Relaxed point defects in Cu4GeS4 (P21/c)

Each is one defect in a periodic cell, named by the atoms that it adds and removes. Nearby atoms may have rearranged, and its site needn't be the most stable one. Unless it was free, the lattice is the bulk crystal's, which may come from another functional.

Cu in place of one S atom (Cu33Ge8S31, charge +1), relaxed in r2SCAN:
72
Lattice="-9.756 0 -0.0114 1.8334 0 -9.7921 0 -13.0912 0" pbc="T T T"
S -5.405 -11.994 -9.725
S -0.532 -7.599 -9.646
Cu -3.98 -3.788 -9.633
Cu -3.937 -7.656 -9.314
Cu -7.337 -10.946 -9.13
Cu 0.007 -4.715 -9.109
S -7.12 -2.288 -8.617
S -6.886 -8.78 -8.519
S -1.968 -10.909 -8.367
S -2.168 -4.263 -8.444
Cu -6.275 -4.492 -8.21
Ge -3.979 -11.934 -7.997
Cu -1.45 -2.069 -8.034
Ge 1.006 -7.642 -7.939
Cu -5.005 -2.38 -7.695
S -8.288 -5.463 -7.562
S -8.33 -12.076 -7.377
S -3.387 -0.927 -7.312
Cu -1.949 -8.899 -7.163
S -3.651 -7.494 -7.18
Ge -7.991 -1.137 -6.817
Cu -0.425 -11.01 -6.573
Cu -5.635 -8.65 -6.609
Ge -3.034 -5.381 -6.631
S -4.893 -10.808 -6.206
S -5.006 -4.314 -6.244
S -0.09 -2.291 -6.223
S 0.144 -8.776 -6.136
Cu 0.445 -4.49 -5.763
Cu -7.121 -11.292 -5.65
Cu -2.781 -0.55 -5.197
Cu -4.707 -2.334 -5.146
S -1.534 -5.432 -4.982
S -6.569 -1.118 -5.021
Cu -1.357 -7.677 -4.883
Cu -6.553 -5.327 -4.907
S -1.373 -11.945 -4.778
S -6.385 -7.588 -4.77
Cu -3.214 -10.679 -4.741
Cu -5.163 -12.505 -4.626
Cu -8.35 -8.595 -4.151
Cu -0.866 -1.787 -4.177
S -8.149 -4.274 -3.744
S -7.848 -10.793 -3.601
S -2.907 -8.742 -3.583
S -3.066 -2.307 -3.63
Cu -7.469 -2.125 -3.218
Ge -4.865 -7.653 -3.13
Cu -2.401 -4.482 -3.129
Ge 0.067 -11.952 -2.994
S -4.514 -12.168 -2.524
S 0.399 -1.019 -2.466
S 0.429 -7.553 -2.377
S -4.38 -5.565 -2.392
Cu -6.287 -4.394 -2.345
Cu -2.913 -10.676 -2.164
Cu -6.442 -11.079 -1.825
Ge -8.868 -5.381 -1.825
Ge -3.97 -1.176 -1.841
Cu -1.524 -8.573 -1.699
S -5.737 -8.874 -1.366
S -5.984 -2.215 -1.414
S -1.028 -4.255 -1.336
S -0.801 -10.805 -1.202
Cu -7.904 -8.183 -0.739
Cu -0.589 -2.112 -0.684
Cu -7.125 -5.758 -0.297
Cu -3.879 -5.881 -0.245
Cu -3.859 -9.266 -0.082
Cu -7.46 -1.145 -0.067
S -2.537 -1.079 -0.119
Cu -2.361 -11.919 -0.011

Cu in place of one S atom (Cu33Ge8S31, charge -1), loosely relaxed in r2SCAN:
72
Lattice="-9.756 0 -0.0114 1.8334 0 -9.7921 0 -13.0912 0" pbc="T T T"
Cu -0.621 -11.936 -9.79
S -5.44 -12.064 -9.749
S -0.52 -7.705 -9.678
Cu -3.866 -4.182 -9.524
Cu -2.525 -8.684 -9.338
Cu 0.191 -4.761 -9.183
Cu -7.351 -10.997 -9.129
Cu -4.253 -6.728 -9.001
S -6.892 -8.816 -8.597
S -7.167 -2.33 -8.59
S -2.09 -10.825 -8.479
S -1.942 -4.312 -8.379
Ge -4.019 -11.967 -8.023
Ge 1.007 -7.687 -7.976
Cu -5.893 -5.032 -8.042
Cu -1.538 -2.005 -8.035
Cu -5.048 -2.589 -7.759
S -8.154 -5.545 -7.604
S -8.339 -12.06 -7.348
S -3.49 -0.98 -7.334
S -3.589 -7.597 -7.096
Cu -0.544 -11.067 -6.751
Cu -1.926 -8.97 -6.782
Ge -8.003 -1.144 -6.835
Cu -5.664 -8.647 -6.677
Ge -2.919 -5.454 -6.615
S -0.131 -2.242 -6.253
S -4.922 -10.828 -6.224
S 0.206 -8.823 -6.155
S -4.868 -4.326 -6.113
Cu 0.416 -4.482 -5.924
Cu -7.126 -11.315 -5.596
Cu -2.79 -0.526 -5.25
Cu -4.702 -2.24 -5.18
S -1.445 -5.489 -4.957
S -6.602 -1.111 -5.006
Cu -6.462 -5.403 -4.918
S -1.362 -11.946 -4.827
Cu -3.202 -10.677 -4.817
S -6.368 -7.654 -4.765
Cu -5.149 -12.514 -4.623
Cu -1.084 -7.712 -4.512
Cu -8.338 -8.645 -4.164
Cu -0.881 -1.761 -4.2
S -8.113 -4.222 -3.979
S -7.856 -10.804 -3.554
S -3.083 -2.25 -3.641
S -2.983 -8.811 -3.533
Cu -2.566 -4.501 -3.251
Cu -7.457 -2.137 -3.164
Ge 0.052 -11.964 -2.992
Ge -4.939 -7.734 -3.03
S -4.58 -12.207 -2.493
S 0.349 -7.527 -2.498
Cu -6.264 -4.391 -2.503
S 0.39 -1.034 -2.47
S -4.408 -5.623 -2.375
Cu -2.916 -10.776 -2.25
Ge -9.003 -5.262 -2.087
Cu -6.434 -10.988 -1.759
Ge -4.042 -1.227 -1.813
Cu -1.469 -8.657 -1.744
S -1.17 -4.206 -1.487
S -5.967 -2.4 -1.275
S -0.854 -10.856 -1.195
S -5.861 -8.8 -1.22
Cu -7.938 -8.034 -0.777
Cu -0.599 -2.131 -0.683
Cu -7.439 -5.499 -0.542
Cu -3.763 -5.944 -0.244
Cu -7.527 -1.224 -0.1
S -2.568 -1.09 -0.123

Cu in place of one S atom (Cu33Ge8S31, charge -3), loosely relaxed in r2SCAN:
72
Lattice="-9.756 0 -0.0114 1.8334 0 -9.7921 0 -13.0912 0" pbc="T T T"
Cu -0.497 -11.882 -9.707
S -0.519 -7.655 -9.704
Cu -2.555 -8.594 -9.396
Cu 0.331 -4.784 -9.292
Cu -3.757 -4.248 -9.175
Cu -7.299 -10.981 -9.118
Cu -4.317 -6.685 -9.016
S -6.879 -8.773 -8.666
S -2.105 -10.797 -8.527
S -7.142 -2.258 -8.492
S -1.754 -4.287 -8.328
Ge -4.018 -11.997 -8.063
Ge 1.023 -7.678 -8.008
Cu -1.468 -1.928 -8.036
Cu -5.918 -5.106 -7.943
Cu -5.036 -2.561 -7.728
S -8.165 -5.535 -7.58
S -8.291 -12.063 -7.334
S -3.457 -0.977 -7.332
S -3.527 -7.606 -7.156
Cu -1.908 -9.041 -6.867
Cu -0.534 -11.144 -6.837
Cu -5.626 -8.629 -6.762
Ge -7.989 -1.148 -6.758
Ge -2.865 -5.455 -6.661
S -4.916 -10.832 -6.268
S 0.221 -8.848 -6.22
S -0.116 -2.234 -6.194
S -4.799 -4.306 -6.108
Cu 0.415 -4.476 -5.879
Cu -7.097 -11.273 -5.595
Cu -2.758 -0.547 -5.217
Cu -4.685 -2.258 -5.091
S -1.428 -5.513 -4.976
Cu -6.419 -5.413 -5.011
S -1.368 -11.902 -4.857
S -6.591 -1.144 -4.904
S -6.318 -7.661 -4.815
Cu -3.303 -10.755 -4.704
Cu -5.156 -12.543 -4.606
Cu -1.014 -7.703 -4.602
Cu -8.267 -8.695 -4.254
Cu -0.834 -1.825 -4.131
S -8.088 -4.33 -3.983
S -7.827 -10.814 -3.556
S -2.945 -8.756 -3.618
S -3.014 -2.194 -3.602
Cu -2.511 -4.438 -3.31
Ge -4.887 -7.709 -3.064
Cu -7.556 -2.199 -3.144
Ge 0.036 -11.92 -3.023
Cu -6.127 -4.365 -2.714
S 0.357 -7.612 -2.595
S -4.489 -12.03 -2.547
S -4.326 -5.604 -2.421
S 0.373 -0.975 -2.399
Cu -2.823 -10.701 -2.159
Ge -8.914 -5.446 -2.08
Cu -6.346 -10.939 -1.78
Cu -1.508 -8.603 -1.768
Ge -4.271 -1.239 -1.696
S -1.045 -4.242 -1.568
S -5.896 -8.715 -1.278
S -0.786 -10.787 -1.198
S -6.612 -2.969 -0.97
Cu -7.862 -7.6 -0.693
Cu -0.656 -2.238 -0.562
Cu -7.374 -5.129 -0.513
Cu -7.918 -1.141 -0.5
Cu -3.766 -5.864 -0.25
S -2.487 -1.014 -0.108
S -7.257 -12.087 -0.03

Cu in place of one S atom (Cu33Ge8S31, charge -4, atomic moments summing to 0.8 μB), loosely relaxed in r2SCAN:
72
Lattice="-9.756 0 -0.0114 1.8334 0 -9.7921 0 -13.0912 0" pbc="T T T"
S -0.612 -7.675 -9.686
Cu 0.444 -4.663 -9.306
Cu -7.35 -11.001 -9.175
Cu -2.671 -8.573 -9.22
Cu -3.74 -4.143 -9.146
Cu -4.255 -6.533 -8.852
S -6.936 -8.788 -8.673
S -2.077 -10.848 -8.584
S -1.624 -4.094 -8.505
S -7.087 -2.217 -8.486
Ge -3.977 -12.03 -8.099
Cu -1.419 -1.814 -8.051
Ge 0.976 -7.664 -8.04
Cu -5.935 -5.014 -7.888
S -8.174 -5.532 -7.578
Cu -5.05 -2.572 -7.541
S -8.3 -12.04 -7.338
S -3.435 -1.001 -7.349
S -3.715 -7.929 -7.176
Cu -0.568 -11.111 -6.858
Ge -2.945 -5.477 -6.916
Ge -7.997 -1.132 -6.765
Cu -1.923 -9.017 -6.663
Cu -5.764 -8.852 -6.703
S -4.894 -10.968 -6.249
S 0.218 -8.837 -6.223
S -0.116 -2.227 -6.198
S -4.824 -4.267 -5.995
Cu 0.346 -4.49 -5.894
Cu -7.082 -11.284 -5.603
Cu -2.782 -0.602 -5.212
Cu -6.451 -5.464 -5.071
S -1.511 -5.5 -5.074
S -1.348 -11.954 -4.886
Cu -4.746 -2.259 -4.91
S -6.638 -1.113 -4.883
Cu -3.216 -10.731 -4.771
S -6.34 -7.695 -4.813
Cu -5.118 -12.585 -4.595
Cu -1.001 -7.629 -4.581
Cu -8.298 -8.689 -4.249
Cu -0.843 -1.855 -4.139
S -8.101 -4.377 -4.005
S -7.818 -10.808 -3.568
S -2.955 -8.749 -3.628
S -3.003 -2.195 -3.536
Cu -2.492 -4.463 -3.334
Cu -7.548 -2.245 -3.15
Ge 0.052 -11.921 -3.054
Ge -4.911 -7.729 -3.051
Cu -6.124 -4.376 -2.741
S 0.349 -7.623 -2.578
S -4.479 -12.06 -2.532
S -4.33 -5.62 -2.432
S 0.378 -0.971 -2.427
Cu -2.837 -10.672 -2.232
Ge -8.844 -5.483 -2.091
Cu -6.339 -10.943 -1.782
Cu -1.545 -8.542 -1.758
S -0.976 -4.284 -1.625
Ge -4.205 -1.234 -1.603
S -0.783 -10.749 -1.266
S -5.889 -8.728 -1.261
S -6.627 -2.963 -1.009
Cu -7.769 -7.546 -0.59
Cu -0.598 -2.315 -0.563
Cu -7.93 -1.132 -0.575
Cu -7.35 -5.103 -0.478
Cu -3.688 -5.776 -0.277
S -2.357 -0.978 -0.125
S -7.266 -12.087 -0.034
Cu -2.299 -11.86 -0.002

Cu in place of one Ge atom (Cu33Ge7S32, charge -3), loosely relaxed in r2SCAN:
72
Lattice="-9.756 0 -0.0114 1.8334 0 -9.7921 0 -13.0912 0" pbc="T T T"
Cu -3.815 -4.143 -9.766
S -5.454 -12.03 -9.718
S -0.522 -7.695 -9.737
Cu -2.362 -8.951 -9.619
Cu -4.101 -7.025 -9.402
Cu -7.397 -10.97 -9.12
Cu 0.117 -4.636 -9.098
S -6.916 -8.786 -8.598
S -7.106 -2.293 -8.582
S -2.037 -10.862 -8.456
S -2.056 -4.288 -8.448
Cu -6.365 -4.582 -8.065
Ge -3.984 -11.968 -8.025
Ge 0.966 -7.676 -7.993
Cu -1.418 -2.08 -8.046
Cu -4.957 -2.487 -7.733
S 1.375 -5.536 -7.437
S -8.361 -12.06 -7.341
S -3.618 -7.504 -7.292
S -3.384 -0.963 -7.344
Cu -1.951 -8.864 -6.938
Ge -7.969 -1.141 -6.799
Cu -5.643 -8.604 -6.708
Cu -0.543 -11.005 -6.649
Ge -3 -5.4 -6.638
S -4.885 -10.791 -6.251
S 0.134 -8.795 -6.171
S -4.986 -4.329 -6.19
S -0.083 -2.266 -6.215
Cu -7.073 -11.304 -5.654
Cu 0.423 -4.482 -5.656
Cu -2.777 -0.611 -5.207
Cu -4.719 -2.352 -5.109
S -1.537 -5.46 -4.955
S -6.547 -1.086 -4.989
Cu -6.603 -5.325 -4.949
S -1.388 -11.986 -4.798
Cu -3.184 -10.652 -4.808
S -6.396 -7.6 -4.839
Cu -5.108 -12.479 -4.624
Cu -0.982 -7.605 -4.419
Cu -8.285 -8.684 -4.196
Cu -0.859 -1.88 -4.137
S -8.108 -4.23 -3.755
S -7.826 -10.849 -3.603
S -2.973 -8.769 -3.589
S -3.077 -2.291 -3.604
Cu -7.362 -2.172 -3.157
Ge -4.944 -7.708 -3.117
Cu -2.367 -4.461 -3.103
Ge 0.076 -12 -2.999
S -4.549 -12.134 -2.485
S 0.404 -7.578 -2.542
S -4.356 -5.618 -2.487
S 0.429 -1.065 -2.466
Cu -6.33 -4.595 -2.437
Cu -2.931 -10.649 -2.188
Cu -8.917 -5.419 -1.961
Cu -6.457 -11.016 -1.768
Cu -1.419 -8.614 -1.778
Ge -3.993 -1.164 -1.807
S -5.869 -8.798 -1.307
S -1.017 -4.267 -1.329
S -5.911 -2.292 -1.341
S -0.828 -10.847 -1.224
Cu -7.995 -7.897 -0.773
Cu -0.581 -2.162 -0.681
Cu -3.594 -5.86 -0.407
S -7.42 -5.459 -0.182
Cu -7.441 -1.193 -0.09
S -2.518 -1.061 -0.118
Cu -2.386 -11.919 -0.002

Cu in place of one Ge atom (Cu33Ge7S32, charge -2, atomic moments summing to 0.9 μB), loosely relaxed in r2SCAN:
72
Lattice="-9.756 0 -0.0114 1.8334 0 -9.7921 0 -13.0912 0" pbc="T T T"
Cu -3.803 -4.107 -9.761
S -5.439 -11.997 -9.715
S -0.512 -7.681 -9.733
Cu -2.352 -8.95 -9.629
Cu -4.087 -7.033 -9.432
Cu -7.386 -10.954 -9.122
Cu 0.126 -4.607 -9.043
S -6.924 -8.764 -8.621
S -7.106 -2.26 -8.594
S -2.029 -10.852 -8.454
S -2.065 -4.283 -8.432
Cu -6.381 -4.514 -8.114
Ge -3.978 -11.953 -8.02
Ge 0.963 -7.664 -7.975
Cu -1.435 -2.075 -8.037
Cu -4.961 -2.46 -7.733
S -8.351 -12.06 -7.355
S -8.353 -5.526 -7.43
S -3.609 -7.499 -7.315
S -3.385 -0.951 -7.339
Cu -1.952 -8.882 -6.961
Cu -5.614 -8.608 -6.751
Ge -7.973 -1.136 -6.801
Cu -0.517 -10.996 -6.652
Ge -3.009 -5.413 -6.64
S -4.886 -10.797 -6.244
S 0.132 -8.783 -6.154
S -4.987 -4.326 -6.215
S -0.082 -2.274 -6.208
Cu -7.068 -11.308 -5.664
Cu 0.368 -4.479 -5.648
Cu -2.768 -0.6 -5.209
Cu -4.706 -2.341 -5.127
S -6.559 -1.113 -4.989
S -1.565 -5.467 -4.94
Cu -6.551 -5.375 -4.946
S -1.371 -11.981 -4.807
Cu -3.184 -10.675 -4.809
S -6.366 -7.645 -4.85
Cu -5.121 -12.508 -4.617
Cu -1.053 -7.626 -4.419
Cu -8.272 -8.704 -4.156
Cu -0.845 -1.855 -4.135
S -8.094 -4.289 -3.777
S -7.811 -10.863 -3.603
S -2.971 -8.792 -3.583
S -3.067 -2.297 -3.608
Cu -7.383 -2.213 -3.173
Ge -4.927 -7.715 -3.12
Cu -2.416 -4.485 -3.071
Ge 0.079 -11.999 -3.007
S 0.387 -7.561 -2.569
S -4.541 -12.15 -2.49
S -4.377 -5.62 -2.469
Cu -6.387 -4.649 -2.383
S 0.431 -1.059 -2.447
Cu -2.923 -10.674 -2.186
Cu -8.927 -5.428 -1.95
Cu -6.435 -11.011 -1.769
Cu -1.403 -8.644 -1.761
Ge -3.989 -1.174 -1.814
S -5.87 -8.785 -1.313
S -1.041 -4.294 -1.306
S -5.924 -2.276 -1.342
S -0.821 -10.848 -1.225
Cu -8.024 -7.827 -0.789
Cu -0.615 -2.185 -0.684
Cu -3.56 -5.829 -0.402
S -7.404 -5.44 -0.196
Cu -7.428 -1.15 -0.081
S -2.529 -1.064 -0.113
Cu -2.382 -11.925 -0.003

Ge in place of one S atom (Cu32Ge9S31, charge -2), loosely relaxed in r2SCAN:
72
Lattice="-9.756 0 -0.0114 1.8334 0 -9.7921 0 -13.0912 0" pbc="T T T"
Cu -0.265 -11.975 -9.713
S -0.552 -7.672 -9.668
Cu -2.388 -8.938 -9.431
Cu -4.256 -7.153 -9.408
Cu -7.346 -11.08 -9.114
Cu 0.081 -4.744 -9.113
S -1.94 -10.973 -8.583
S -7.032 -8.828 -8.505
S -2.091 -4.211 -8.512
S -7.099 -2.299 -8.542
Ge -3.992 -12.005 -8.065
Cu -1.282 -2.056 -8.062
Cu -6.494 -4.528 -7.989
Ge 0.868 -7.705 -7.887
Cu -4.968 -2.404 -7.739
S -3.269 -1.037 -7.483
S 1.294 -5.537 -7.374
S -8.362 -12.057 -7.324
S -3.664 -7.484 -7.281
Cu -2.66 -9.45 -6.781
Ge -7.941 -1.105 -6.753
Cu -0.586 -10.985 -6.671
Cu -5.741 -8.644 -6.671
Ge -3.01 -5.386 -6.737
Ge -4.747 -10.708 -6.198
S -4.965 -4.273 -6.243
S -0.034 -2.278 -6.18
S 0.002 -8.815 -6.096
Cu -7.02 -11.076 -5.766
Cu 0.36 -4.47 -5.578
Cu -3.024 -0.239 -5.396
Cu -4.627 -2.328 -5.113
Cu -1.641 -7.776 -4.992
S -1.599 -5.493 -4.993
Cu -6.5 -5.323 -4.967
S -6.474 -1.09 -4.994
S -6.351 -7.556 -4.785
S -1.192 -12.052 -4.741
Cu -3.033 -10.809 -4.647
Cu -5.2 -12.344 -4.528
Cu -8.288 -8.662 -4.323
Cu -0.987 -1.417 -4.314
S -7.717 -10.782 -3.652
S -8.026 -4.249 -3.692
S -2.995 -2.27 -3.617
S -2.94 -8.812 -3.451
Cu -7.363 -2.047 -3.16
Ge -4.915 -7.735 -3.061
Cu -2.409 -4.474 -3.148
Ge 0.233 -11.923 -2.972
Cu -5.921 -4.169 -2.741
S -9.258 -7.575 -2.466
S 0.462 -1.043 -2.533
S -4.485 -12.182 -2.397
S -4.308 -5.634 -2.404
Cu -2.825 -10.779 -2.086
Ge -8.891 -5.427 -1.918
Cu -6.408 -11.037 -1.811
Ge -3.872 -1.171 -1.805
Cu -1.427 -8.558 -1.702
S -0.978 -4.259 -1.355
S -5.854 -2.256 -1.377
S -0.728 -10.783 -1.236
S -5.832 -8.838 -1.246
Cu -8.03 -8.332 -0.726
Cu -0.368 -2.118 -0.715
Cu -3.762 -5.945 -0.257
Cu -7.522 -1.23 -0.166
S -2.351 -1.112 -0.152
S -7.471 -5.433 -0.089
Cu -5.669 -4.115 -0.111
S -7.272 -12.094 -0.044

Ge in place of one S atom (Cu32Ge9S31, charge -1, atomic moments summing to 0.8 μB), loosely relaxed in r2SCAN:
72
Lattice="-9.756 0 -0.0114 1.8334 0 -9.7921 0 -13.0912 0" pbc="T T T"
Cu -0.294 -11.982 -9.704
S -0.5 -7.68 -9.667
Cu -2.343 -8.936 -9.502
Cu -4.238 -7.145 -9.492
Cu -7.354 -11.074 -9.1
Cu 0.104 -4.768 -9.102
S -1.952 -10.952 -8.578
S -6.978 -8.843 -8.496
S -2.088 -4.259 -8.501
S -7.112 -2.291 -8.544
Ge -3.989 -11.989 -8.097
Cu -6.49 -4.511 -7.993
Cu -1.323 -2.082 -8.039
Ge 0.901 -7.716 -7.87
Cu -4.983 -2.389 -7.736
S -3.3 -1.004 -7.453
S -3.646 -7.461 -7.363
S 1.318 -5.549 -7.362
S -8.379 -12.058 -7.32
Cu -2.644 -9.405 -6.789
Ge -7.966 -1.11 -6.761
Cu -0.607 -11.01 -6.665
Cu -5.669 -8.549 -6.679
Ge -3.018 -5.378 -6.71
Ge -4.756 -10.715 -6.196
S -4.963 -4.265 -6.237
S -0.05 -2.281 -6.172
S 0 -8.836 -6.103
Cu -7.033 -11.083 -5.768
Cu 0.369 -4.469 -5.583
Cu -3.029 -0.207 -5.377
Cu -4.628 -2.294 -5.121
Cu -1.607 -7.77 -4.985
S -1.591 -5.493 -4.994
Cu -6.488 -5.329 -4.962
S -6.499 -1.089 -4.996
S -6.351 -7.57 -4.767
S -1.219 -12.046 -4.733
Cu -3.032 -10.755 -4.651
Cu -5.255 -12.338 -4.507
Cu -8.3 -8.68 -4.323
Cu -0.996 -1.427 -4.303
S -7.743 -10.804 -3.653
S -8.024 -4.258 -3.696
S -3.001 -2.277 -3.619
S -2.905 -8.797 -3.443
Cu -7.375 -2.057 -3.151
Ge -4.89 -7.726 -3.063
Cu -2.4 -4.478 -3.146
Ge 0.211 -11.949 -2.953
Cu -5.928 -4.169 -2.729
S -9.236 -7.581 -2.466
S 0.442 -1.061 -2.514
S -4.487 -12.163 -2.408
S -4.303 -5.627 -2.415
Cu -2.822 -10.769 -2.092
Ge -8.888 -5.428 -1.914
Cu -6.436 -11.048 -1.819
Ge -3.883 -1.172 -1.816
Cu -1.374 -8.584 -1.687
S -5.861 -2.253 -1.368
S -5.813 -8.86 -1.276
S -0.981 -4.269 -1.35
S -0.733 -10.808 -1.217
Cu -8.01 -8.354 -0.737
Cu -0.428 -2.12 -0.698
Cu -3.724 -5.962 -0.287
Cu -7.531 -1.229 -0.168
S -7.471 -5.428 -0.09
Cu -5.656 -4.12 -0.107
S -2.402 -1.117 -0.126
S -7.284 -12.094 -0.042

Ge in place of one Cu atom (Cu31Ge9S32, charge +3), loosely relaxed in r2SCAN:
72
Lattice="-9.756 0 -0.0114 1.8334 0 -9.7921 0 -13.0912 0" pbc="T T T"
Cu -0.409 -11.93 -9.761
S -5.502 -12.044 -9.677
Cu -2.369 -8.958 -9.652
S -0.505 -7.694 -9.678
Cu -4.133 -7.011 -9.422
Cu -7.47 -11.028 -9.114
Cu 0.071 -4.721 -9.039
S -7.11 -2.29 -8.582
S -2.005 -10.867 -8.502
S -6.958 -8.856 -8.494
S -2.133 -4.271 -8.485
Ge -3.918 -11.972 -7.958
Cu -6.458 -4.508 -8.035
Cu -1.403 -2.115 -8.033
Ge 0.962 -7.678 -7.902
Cu -5.007 -2.39 -7.654
S 1.348 -5.53 -7.367
S -8.33 -12.049 -7.287
S -3.625 -7.485 -7.323
S -3.353 -0.971 -7.346
Cu -2.004 -8.967 -7.047
Ge -7.988 -1.155 -6.793
Cu -0.529 -11.039 -6.664
Cu -5.59 -8.592 -6.698
Ge -3.023 -5.386 -6.673
S -4.853 -10.785 -6.23
S -4.986 -4.293 -6.228
S -0.074 -2.309 -6.202
S 0.092 -8.834 -6.108
Cu -7.006 -11.376 -5.581
Cu 0.387 -4.486 -5.581
Cu -2.712 -0.682 -5.222
S -1.571 -5.472 -4.972
Cu -6.575 -5.363 -5.002
Cu -4.732 -2.378 -5.011
S -6.547 -1.074 -5.003
Cu -3.115 -10.599 -4.85
S -1.387 -11.996 -4.806
Cu -1.387 -7.709 -4.828
S -6.379 -7.608 -4.844
Cu -4.993 -12.56 -4.689
Cu -8.368 -8.538 -4.231
Cu -0.804 -1.89 -4.136
S -7.888 -10.735 -3.65
S -8.032 -4.233 -3.695
S -2.953 -8.772 -3.556
S -3.028 -2.311 -3.578
Ge -4.891 -7.651 -3.188
Cu -2.369 -4.484 -3.125
Cu -7.36 -2.049 -3.148
Ge -0.001 -11.997 -2.998
Cu -5.947 -4.196 -2.751
S -4.478 -12.188 -2.54
S 0.459 -1.021 -2.473
S -9.298 -7.533 -2.425
S -4.305 -5.615 -2.424
Cu -2.904 -10.681 -2.179
Ge -8.945 -5.364 -1.937
Ge -6.42 -11.035 -1.81
Cu -1.46 -8.556 -1.756
Ge -3.917 -1.256 -1.749
S -0.808 -10.773 -1.253
S -5.881 -8.76 -1.289
S -1.027 -4.231 -1.297
S -5.898 -2.281 -1.328
Cu -0.504 -2.078 -0.69
Cu -8.003 -8.071 -0.639
Cu -3.669 -5.937 -0.313
S -7.526 -5.472 -0.127
Cu -5.692 -4.207 -0.105
Cu -7.461 -1.18 -0.105
S -2.459 -1.071 -0.077

Ge in place of one Cu atom (Cu31Ge9S32, charge +1), relaxed in r2SCAN:
72
Lattice="-9.756 0 -0.0114 1.8334 0 -9.7921 0 -13.0912 0" pbc="T T T"
S -5.491 -12 -9.671
Cu -2.271 -8.957 -9.69
S -0.477 -7.633 -9.691
Cu -4.229 -7.133 -9.51
Cu -7.494 -11.036 -9.096
Cu 0.045 -4.757 -9.074
S -7.13 -2.276 -8.559
S -1.968 -10.866 -8.515
S -6.955 -8.84 -8.529
S -2.132 -4.238 -8.487
Ge -3.944 -11.905 -8.057
Cu -6.503 -4.499 -8.049
Cu -1.45 -2.072 -8.03
Ge 0.973 -7.675 -7.917
Cu -5.025 -2.393 -7.62
S -3.585 -7.456 -7.41
S 1.323 -5.518 -7.374
S -3.397 -0.926 -7.402
S -8.295 -12.03 -7.207
Cu -1.978 -8.95 -7.088
Cu -5.565 -8.443 -6.766
Ge -8.057 -1.143 -6.805
Ge -3.013 -5.382 -6.703
Cu -0.549 -11.051 -6.642
S -4.778 -10.583 -6.329
S -4.996 -4.33 -6.269
S -0.132 -2.306 -6.197
S 0.128 -8.84 -6.127
Cu -6.761 -11.467 -5.55
Cu 0.365 -4.475 -5.576
Cu -2.724 -0.735 -5.274
Cu -2.957 -10.358 -5.008
S -1.584 -5.495 -4.986
Cu -6.551 -5.347 -4.951
S -6.637 -1.201 -4.98
Cu -1.419 -7.761 -4.895
Cu -4.837 -2.538 -4.924
S -1.418 -11.983 -4.774
S -6.351 -7.594 -4.838
Ge -4.731 -12.658 -4.636
Cu -8.276 -8.649 -4.234
Cu -0.828 -1.888 -4.127
S -8.054 -4.255 -3.68
S -7.79 -10.822 -3.634
S -3.069 -2.304 -3.571
S -2.922 -8.726 -3.489
Ge -4.912 -7.658 -3.123
Cu -2.365 -4.499 -3.131
Cu -7.431 -2.056 -3.065
Ge 0.093 -11.963 -3.041
Cu -5.953 -4.138 -2.737
S -9.268 -7.564 -2.478
S -4.321 -5.584 -2.428
S 0.393 -1.022 -2.449
Cu -2.897 -10.736 -2.28
S -4.622 -12.122 -2.248
Ge -8.913 -5.419 -1.905
Cu -6.619 -10.919 -1.705
Cu -1.405 -8.586 -1.71
Ge -3.951 -1.176 -1.734
S -0.795 -10.802 -1.272
S -5.804 -8.799 -1.326
S -1.01 -4.273 -1.318
S -5.925 -2.234 -1.297
Cu -8.009 -8.345 -0.775
Cu -0.539 -2.133 -0.659
Cu -3.741 -5.936 -0.309
S -7.489 -5.441 -0.109
Cu -5.681 -4.146 -0.11
S -2.464 -1.082 -0.072
Cu -2.275 -11.932 -0.038
Cu -7.476 -1.142 -0.031
